Relaxed structures from a DFT study of PhSH adsorbed on α-cristobalite SiO2(101) with 4.9 single silanols per nm²

They can include metastable forms and reference structures, such as a clean host or a free molecule. Learned potentials proposed many of the starting structures, and made any amorphous part.

A slab (C6H22O64SSi32), relaxed in r2SCAN+rVV10 with the first 40 atoms held:
125
Lattice="12.8567 0 0 -2.0524 12.6918 0 0 0 29" pbc="T T F"
H 7.08 2.814 5
H 3.353 5.987 5
H -0.375 9.16 5
H 8.755 12.333 5
H 1.73 0.184 5.474
H 10.859 3.357 5.474
H 7.132 6.53 5.474
H 3.405 9.703 5.474
O 5.86 1.102 6.332
O 2.133 4.275 6.332
O 11.262 7.448 6.332
O 7.535 10.621 6.332
Si 6.589 2.542 6.355
Si 2.862 5.715 6.355
Si -0.866 8.888 6.355
Si 8.264 12.061 6.355
Si 2.254 0.294 6.843
O 9.267 0.518 6.773
Si 11.383 3.467 6.843
O 5.539 3.691 6.773
Si 7.656 6.64 6.843
O 1.812 6.864 6.773
Si 3.929 9.813 6.843
O 10.941 10.037 6.773
O 0 2.816 6.898
O 9.129 5.989 6.898
O 5.402 9.162 6.898
O 1.675 12.335 6.898
Si 5.232 0.017 7.345
O 2.383 1.84 7.29
Si 1.505 3.19 7.345
O 11.512 5.013 7.29
Si 10.634 6.363 7.345
O 7.785 8.186 7.29
Si 6.907 9.536 7.345
O 4.058 11.358 7.29
O 7.806 2.577 7.414
O 4.078 5.75 7.414
O 0.351 8.923 7.414
O 9.48 12.096 7.414
Si 10.775 11.238 7.849
Si 9.108 1.721 7.851
O 10.409 2.678 7.862
Si 5.377 4.89 7.853
O 6.679 5.846 7.864
Si 1.65 8.067 7.853
O 2.955 9.017 7.865
O -0.774 12.187 7.866
O 5.278 0.636 8.833
O 1.538 3.828 8.825
O 10.672 7.007 8.821
O 6.901 10.155 8.839
O 5.179 4.303 9.345
O 10.532 10.663 9.338
O 8.939 1.154 9.351
O 1.445 7.52 9.361
O 0.138 2.101 10.222
O 9.202 5.319 10.19
O 1.794 11.63 10.23
Si 4.625 0.361 10.279
Si 0.887 3.535 10.266
Si 9.992 6.73 10.251
O 5.482 8.504 10.313
Si 6.269 9.923 10.307
O 3.587 1.56 10.599
O -0.163 4.713 10.617
O 8.971 7.926 10.6
O 5.27 11.131 10.682
Si 9.425 1.369 10.882
Si 5.663 4.494 10.88
Si 1.916 7.684 10.9
Si 11.057 10.826 10.858
O -0.329 10.18 10.985
O 10.896 0.751 11.126
O 7.145 3.897 11.1
O 3.387 7.064 11.117
O 9.548 2.937 11.263
Si 8.684 4.295 11.343
O 5.762 6.058 11.265
Si 1.183 10.621 11.34
O -1.658 12.379 11.28
O 5.762 0.379 11.423
Si 12.449 1.085 11.371
O 2.049 3.562 11.391
O 11.149 6.72 11.384
Si 4.929 7.433 11.399
O 2.013 9.231 11.37
O 7.455 9.915 11.407
Si 3.364 2.684 11.744
Si -0.391 5.852 11.742
O 8.37 0.612 11.828
O 4.632 3.684 11.83
O 0.878 6.85 11.824
Si 8.766 9.041 11.758
O 10.041 10.033 11.836
Si 5.071 12.278 11.824
O 1.313 11.463 12.728
O -0.168 1.783 12.827
O 8.883 5.028 12.791
O 5.059 8.036 12.905
H 0.744 1.752 13.15
H 3.347 1.038 13.239
O 3.022 1.944 13.156
H 9.767 4.953 13.174
O -0.727 5.161 13.179
H 8.646 7.353 13.218
H 5.939 8.284 13.212
O 8.496 8.306 13.185
H -0.386 4.273 13.332
O 5.003 11.682 13.316
H 1.066 11.034 13.559
H 4.258 11.156 13.634
H -1.132 7.949 13.894
H 1.307 7.772 14.158
C -0.595 8.726 14.425
H 3.494 8.629 14.506
C 0.782 8.624 14.571
H 10.495 9.883 14.819
C -1.289 9.812 14.948
C 1.488 9.633 15.231
S 3.246 9.624 15.378
C -0.59 10.801 15.631
C 0.792 10.721 15.771
H -1.117 11.65 16.049
H 1.334 11.507 16.284

A slab (C6H22O64SSi32), relaxed in r2SCAN+rVV10 with the first 40 atoms held:
125
Lattice="12.8567 0 0 -2.0524 12.6918 0 0 0 29" pbc="T T F"
H 7.08 2.814 5
H 3.353 5.987 5
H -0.375 9.16 5
H 8.755 12.333 5
H 1.73 0.184 5.474
H 10.859 3.357 5.474
H 7.132 6.53 5.474
H 3.405 9.703 5.474
O 5.86 1.102 6.332
O 2.133 4.275 6.332
O 11.262 7.448 6.332
O 7.535 10.621 6.332
Si 6.589 2.542 6.355
Si 2.862 5.715 6.355
Si -0.866 8.888 6.355
Si 8.264 12.061 6.355
Si 2.254 0.294 6.843
O 9.267 0.518 6.773
Si 11.383 3.467 6.843
O 5.539 3.691 6.773
Si 7.656 6.64 6.843
O 1.812 6.864 6.773
Si 3.929 9.813 6.843
O 10.941 10.037 6.773
O 0 2.816 6.898
O 9.129 5.989 6.898
O 5.402 9.162 6.898
O 1.675 12.335 6.898
Si 5.232 0.017 7.345
O 2.383 1.84 7.29
Si 1.505 3.19 7.345
O 11.512 5.013 7.29
Si 10.634 6.363 7.345
O 7.785 8.186 7.29
Si 6.907 9.536 7.345
O 4.058 11.358 7.29
O 7.806 2.577 7.414
O 4.078 5.75 7.414
O 0.351 8.923 7.414
O 9.48 12.096 7.414
Si 5.373 4.89 7.848
Si 1.653 8.066 7.848
Si 9.107 1.72 7.853
O 10.407 2.677 7.863
O 6.679 5.843 7.865
O 2.953 9.024 7.863
Si 10.781 11.236 7.85
O -0.777 12.195 7.864
O 5.259 0.676 8.813
O 1.516 3.842 8.822
O 10.664 6.982 8.836
O 6.906 10.173 8.831
O 5.136 4.295 9.329
O 1.48 7.487 9.344
O 10.603 10.636 9.341
O 8.944 1.148 9.356
Si 4.58 0.432 10.248
O 1.733 11.713 10.215
O 0.059 2.226 10.268
Si 0.857 3.636 10.276
O 9.146 5.397 10.284
Si 9.995 6.772 10.286
O 5.505 8.533 10.318
Si 6.27 9.959 10.3
O 3.558 1.639 10.578
O -0.135 4.858 10.623
O 9.019 8.021 10.596
O 5.263 11.173 10.65
Si 5.661 4.494 10.846
Si 9.411 1.386 10.89
Si 1.98 7.726 10.866
Si 11.095 10.879 10.865
O 7.124 3.839 11.006
O 3.433 7.081 11.122
O -0.294 10.266 11.13
O 10.878 0.77 11.173
O 5.81 6.059 11.204
O 2.111 9.298 11.208
O -1.641 12.458 11.17
O 9.527 2.955 11.252
O 5.734 0.446 11.374
Si 12.435 1.131 11.361
O 2.031 3.639 11.392
Si 8.633 4.298 11.359
O 11.141 6.766 11.428
Si 4.983 7.435 11.398
O 7.459 9.995 11.399
Si 1.255 10.656 11.352
Si 3.341 2.755 11.732
Si 8.778 9.131 11.749
O 8.345 0.629 11.841
O 4.625 3.731 11.834
Si -0.349 5.979 11.78
O 0.908 6.996 11.829
O 10.043 10.138 11.849
Si 5.023 12.324 11.772
O 8.768 4.976 12.828
O 1.489 11.33 12.819
O -0.157 1.712 12.863
O 5.17 7.999 12.906
H 0.77 1.813 13.125
O 2.971 2.022 13.143
O -0.56 5.309 13.243
H 6.077 8.13 13.208
O 8.451 8.404 13.171
H 2.386 11.262 13.173
O 4.666 11.69 13.218
H 3.357 1.154 13.304
H 8.842 7.536 13.324
H 9.065 4.382 13.538
H 0.231 5.1 13.744
H 5.365 11.534 13.868
H 11.268 0.252 14.122
H 11.203 2.584 14.065
H 8.394 10.658 14.544
C 10.348 0.101 14.672
S 10.208 2.858 14.934
C 7.832 11.507 14.914
C 9.636 1.2 15.153
C 6.662 11.302 15.644
H 6.316 10.296 15.849
C 8.457 1 15.874
C 5.954 12.403 16.122
H 7.898 1.852 16.245
H 5.042 12.258 16.687

A slab (C6H22O64SSi32), relaxed in r2SCAN+rVV10 with the first 40 atoms held:
125
Lattice="12.8567 0 0 -2.0524 12.6918 0 0 0 29" pbc="T T F"
H 7.08 2.814 5
H 3.353 5.987 5
H -0.375 9.16 5
H 8.755 12.333 5
H 1.73 0.184 5.474
H 10.859 3.357 5.474
H 7.132 6.53 5.474
H 3.405 9.703 5.474
O 5.86 1.102 6.332
O 2.133 4.275 6.332
O 11.262 7.448 6.332
O 7.535 10.621 6.332
Si 6.589 2.542 6.355
Si 2.862 5.715 6.355
Si -0.866 8.888 6.355
Si 8.264 12.061 6.355
Si 2.254 0.294 6.843
O 9.267 0.518 6.773
Si 11.383 3.467 6.843
O 5.539 3.691 6.773
Si 7.656 6.64 6.843
O 1.812 6.864 6.773
Si 3.929 9.813 6.843
O 10.941 10.037 6.773
O 0 2.816 6.898
O 9.129 5.989 6.898
O 5.402 9.162 6.898
O 1.675 12.335 6.898
Si 5.232 0.017 7.345
O 2.383 1.84 7.29
Si 1.505 3.19 7.345
O 11.512 5.013 7.29
Si 10.634 6.363 7.345
O 7.785 8.186 7.29
Si 6.907 9.536 7.345
O 4.058 11.358 7.29
O 7.806 2.577 7.414
O 4.078 5.75 7.414
O 0.351 8.923 7.414
O 9.48 12.096 7.414
Si 1.646 8.066 7.848
Si 10.776 11.239 7.847
Si 9.107 1.719 7.854
O 10.409 2.675 7.863
Si 5.376 4.894 7.857
O 6.682 5.844 7.864
O 2.954 9.015 7.867
O -0.773 12.189 7.864
O 5.269 0.623 8.841
O 1.554 3.829 8.823
O 10.664 6.993 8.829
O 6.945 10.156 8.833
O 1.405 7.501 9.342
O 10.544 10.67 9.337
O 8.926 1.158 9.357
O 5.169 4.354 9.369
O 0.135 2.102 10.198
O 9.207 5.308 10.222
O 5.487 8.486 10.235
Si 4.646 0.364 10.305
Si 0.89 3.532 10.256
Si 9.994 6.723 10.268
Si 6.299 9.893 10.286
O 1.788 11.65 10.292
O 3.626 1.575 10.637
O -0.159 4.711 10.597
O 8.983 7.923 10.625
O 5.289 11.103 10.627
Si 9.41 1.355 10.891
Si 5.646 4.536 10.907
Si 1.911 7.665 10.868
Si 11.068 10.84 10.857
O 3.381 7.023 11.014
O -0.322 10.183 10.992
O 10.893 0.756 11.111
O 7.12 3.919 11.11
O 9.508 2.919 11.292
Si 4.899 7.47 11.348
O 2.027 9.208 11.33
O -1.644 12.397 11.274
O 5.804 0.37 11.428
Si 12.445 1.093 11.353
O 2.039 3.554 11.394
Si 8.663 4.291 11.367
O 5.742 6.089 11.357
O 11.156 6.697 11.396
O 7.457 9.876 11.411
Si 1.195 10.598 11.369
Si -0.379 5.836 11.735
O 8.378 0.564 11.84
Si 3.366 2.703 11.765
O 0.878 6.854 11.824
Si 8.794 9.044 11.787
O 10.043 10.071 11.833
Si 5.088 12.212 11.796
O 4.614 3.727 11.859
O 5.04 8.292 12.743
O -0.186 1.819 12.8
O 8.822 5.007 12.825
O 1.317 11.325 12.817
H 0.713 1.764 13.153
O 3.023 1.997 13.193
H -0.445 4.18 13.237
H 9.713 5.04 13.192
O -0.638 5.124 13.178
O 8.686 8.343 13.24
H 4.95 10.528 13.231
O 4.928 11.493 13.233
H 3.403 1.123 13.347
H 8.416 7.419 13.255
H 4.88 7.837 13.58
H 1.203 10.733 13.58
H 0.208 8.077 13.974
H 1.602 6.146 14.263
H 3.773 5.023 14.587
C 2.427 6.683 14.713
C 3.65 6.052 14.905
S 0.721 8.859 14.94
C 2.266 8.013 15.104
C 4.708 6.729 15.509
H 5.656 6.23 15.665
C 3.325 8.7 15.698
C 4.537 8.053 15.908
H 3.207 9.738 15.987
H 5.357 8.593 16.367

A slab (C6H22O64SSi32), relaxed in r2SCAN+rVV10 with the first 40 atoms held:
125
Lattice="12.8567 0 0 -2.0524 12.6918 0 0 0 29" pbc="T T F"
H 7.08 2.814 5
H 3.353 5.987 5
H -0.375 9.16 5
H 8.755 12.333 5
H 1.73 0.184 5.474
H 10.859 3.357 5.474
H 7.132 6.53 5.474
H 3.405 9.703 5.474
O 5.86 1.102 6.332
O 2.133 4.275 6.332
O 11.262 7.448 6.332
O 7.535 10.621 6.332
Si 6.589 2.542 6.355
Si 2.862 5.715 6.355
Si -0.866 8.888 6.355
Si 8.264 12.061 6.355
Si 2.254 0.294 6.843
O 9.267 0.518 6.773
Si 11.383 3.467 6.843
O 5.539 3.691 6.773
Si 7.656 6.64 6.843
O 1.812 6.864 6.773
Si 3.929 9.813 6.843
O 10.941 10.037 6.773
O 0 2.816 6.898
O 9.129 5.989 6.898
O 5.402 9.162 6.898
O 1.675 12.335 6.898
Si 5.232 0.017 7.345
O 2.383 1.84 7.29
Si 1.505 3.19 7.345
O 11.512 5.013 7.29
Si 10.634 6.363 7.345
O 7.785 8.186 7.29
Si 6.907 9.536 7.345
O 4.058 11.358 7.29
O 7.806 2.577 7.414
O 4.078 5.75 7.414
O 0.351 8.923 7.414
O 9.48 12.096 7.414
Si 9.108 1.72 7.848
Si 10.775 11.236 7.848
O 10.407 2.678 7.863
Si 5.379 4.89 7.85
O 6.677 5.85 7.864
Si 1.652 8.066 7.853
O 2.953 9.023 7.863
O -0.776 12.189 7.864
O 5.261 0.634 8.836
O 1.504 3.826 8.832
O 10.66 7.023 8.813
O 6.918 10.187 8.823
O 8.935 1.141 9.345
O 5.202 4.289 9.34
O 10.539 10.64 9.328
O 1.489 7.493 9.356
O 9.185 5.37 10.216
Si 9.98 6.78 10.247
Si 4.591 0.429 10.287
O 0.098 2.19 10.319
Si 0.865 3.615 10.299
O 5.455 8.576 10.27
Si 6.257 9.984 10.276
O 1.687 11.746 10.287
O 3.617 1.68 10.595
O -0.14 4.831 10.646
O 8.959 7.988 10.576
O 5.268 11.208 10.622
Si 11.061 10.842 10.846
Si 9.433 1.381 10.867
Si 5.693 4.535 10.865
Si 1.954 7.733 10.89
O -0.333 10.186 11.011
O 10.886 0.738 11.128
O 7.16 3.924 11.136
O 9.564 2.954 11.207
O 5.813 6.115 11.164
O 3.42 7.115 11.174
O 2.072 9.302 11.249
O -1.646 12.407 11.2
O 5.736 0.422 11.429
Si 12.436 1.091 11.4
O 2.053 3.651 11.4
Si 8.709 4.312 11.354
O 11.134 6.794 11.374
Si 4.977 7.478 11.361
O 7.429 9.984 11.395
Si 1.177 10.644 11.361
Si 3.374 2.789 11.748
Si 8.741 9.102 11.732
O 8.359 0.654 11.83
O 4.638 3.798 11.848
Si -0.382 5.979 11.77
O 0.888 6.978 11.841
O 10.023 10.081 11.833
Si 5.051 12.327 11.78
O 8.947 4.986 12.82
O 1.315 11.319 12.831
O -0.229 1.653 12.907
O 5.24 8.053 12.865
H 6.167 8.153 13.129
O 8.374 8.367 13.143
H 0.68 1.778 13.209
O 3.049 2.062 13.17
H 9.846 4.918 13.172
O -0.741 5.341 13.214
O 4.838 11.655 13.242
H 3.45 1.199 13.329
H 8.761 7.499 13.302
H 1.607 10.723 13.541
H 5.627 11.423 13.735
H -0.045 5.179 13.865
H 3.777 6.577 14.108
H 3.733 8.911 14.061
H 2.943 4.297 14.543
C 2.864 6.433 14.67
C 2.392 5.151 14.919
S 2.746 9.193 14.935
C 2.164 7.538 15.16
C 1.23 4.956 15.662
H 0.878 3.953 15.873
C 0.992 7.348 15.894
C 0.534 6.062 16.146
H 0.444 8.203 16.27
H -0.374 5.924 16.721
